Relaxed structures: In0.375Ga0.625As/Al0.3125Ga0.6875As0.625P0.375 on In0.25Ga0.75As(001)

Each layer is strained to the substrate's lattice, and an alloy is one quasirandom cell.

Bulk Al0.3125Ga0.6875As0.625P0.375, strained in its (001) plane (5 Al, 10 As, 11 Ga and 6 P atoms), relaxed in r2SCAN+rVV10:
32
Lattice="8.1459 0 0 0 8.1459 0 0 0 10.8" pbc="T T T"
Al 8.145 0 0.608
Ga 4.073 0.051 0.655
Ga 4.072 4.024 0.711
Ga 0.002 4.07 0.672
As 2.02 0.015 2.006
As 6.126 0.013 2.01
P 2.023 4.058 2
P 6.124 4.057 2
Ga 2.035 6.059 3.315
Al 6.109 6.057 3.31
Al 1.987 2.087 3.362
Al 6.159 2.086 3.359
P 0 2.052 4.694
As 4.073 2.052 4.693
As 4.074 6.095 4.701
As 8.144 6.096 4.7
Ga 0.002 0.053 6.037
Al 4.071 0.005 6.073
Ga 0.002 4.021 6.051
Ga 4.071 4.07 6.097
As 2.024 0.015 7.449
As 6.122 0.014 7.448
As 2.022 4.058 7.452
As 6.124 4.059 7.45
Ga 1.98 6.102 8.812
Ga 6.166 6.101 8.813
Ga 2.032 2.045 8.86
Ga 6.114 2.045 8.86
P 4.072 2.049 10.149
As 4.073 6.099 10.145
P 0.001 2.05 10.156
P 0 6.094 10.154

A superlattice of the two layers (9 Al, 39 As, 30 Ga, 9 In and 9 P atoms), relaxed in r2SCAN:
96
Lattice="8.1459 0 0 0 8.1459 0 0 0 33.8125" pbc="T T T"
In 0.001 0.01 0.691
Ga 0.002 4.081 0.67
Ga 4.071 4.105 0.704
Ga 4.07 8.107 0.682
As 2.031 4.155 2.074
As 6.115 4.156 2.071
As 2.145 8.055 2.174
As 5.999 8.054 2.172
In 2.08 2.066 3.628
In 6.065 2.067 3.625
Ga 2.064 6.069 3.604
Ga 6.081 6.07 3.603
As -0.001 6.105 4.96
As 8.145 2.024 5.145
As 4.073 6.001 5.067
As 4.073 2.138 5.272
In 0 4.113 6.655
Ga 4.073 4.116 6.663
In 0 8.09 6.666
In 4.073 8.094 6.662
As 2.14 4.095 8.162
As 6.006 4.095 8.162
As 2.039 8.138 8.28
As 6.106 8.138 8.28
Ga 2.073 2.078 9.603
Ga 6.073 2.078 9.603
Ga 2.073 6.081 9.599
Ga 6.073 6.081 9.599
As 0 6.007 10.903
As 0 2.15 10.952
As 4.073 6.111 11.025
As 4.073 2.037 11.071
Ga 0 4.113 12.42
Ga 4.073 4.105 12.436
In 0 8.122 12.411
Ga 4.073 8.113 12.455
As 2.035 4.163 13.816
As 6.111 4.162 13.817
As 2.122 8.053 13.92
As 6.024 8.053 13.921
In 2.05 2.068 15.362
In 6.097 2.069 15.365
Ga 2.057 6.072 15.357
Ga 6.09 6.072 15.357
As 0 6.087 16.751
As 4.073 6.069 16.802
As 0.003 2.053 16.941
As 4.072 2.066 16.969
Ga 4.073 8.111 18.215
Al 8.145 8.102 18.185
Ga 0.003 4.115 18.265
Ga 4.072 4.102 18.313
P 2.022 4.091 19.597
P 6.126 4.088 19.598
As 2.024 8.123 19.583
As 6.122 8.123 19.587
Al 1.993 2.081 20.917
Al 6.154 2.08 20.916
Ga 2.031 6.06 20.937
Al 6.114 6.059 20.93
P 0 2.049 22.254
As 4.073 2.049 22.264
As 4.075 6.096 22.308
As 8.144 6.098 22.311
Ga 0.002 0.062 23.622
Ga 0.002 4.011 23.636
Al 4.071 0.011 23.661
Ga 4.072 4.062 23.685
As 2.022 0.019 25.034
As 6.123 0.018 25.032
As 2.021 4.053 25.042
As 6.125 4.054 25.04
Ga 2.03 2.04 26.448
Ga 6.116 2.04 26.448
Ga 1.978 6.105 26.401
Ga 6.167 6.104 26.401
P 0.001 2.045 27.745
P 4.072 2.041 27.728
As 4.072 6.106 27.734
P 0 6.098 27.752
Al 8.144 0.007 29.01
Ga 4.073 0.059 29.054
Ga 4.071 4.015 29.076
Ga 0.001 4.062 29.061
As 2.019 0.029 30.412
As 6.127 0.029 30.417
P 2.04 4.045 30.37
P 6.105 4.045 30.371
Ga 2.053 6.045 31.673
Al 6.096 6.045 31.667
Al 1.997 2.105 31.778
Al 6.15 2.106 31.776
As 8.144 6.017 33.003
P 0 2.149 33.095
As 4.073 2.051 33.145
As 4.076 6.089 33.069
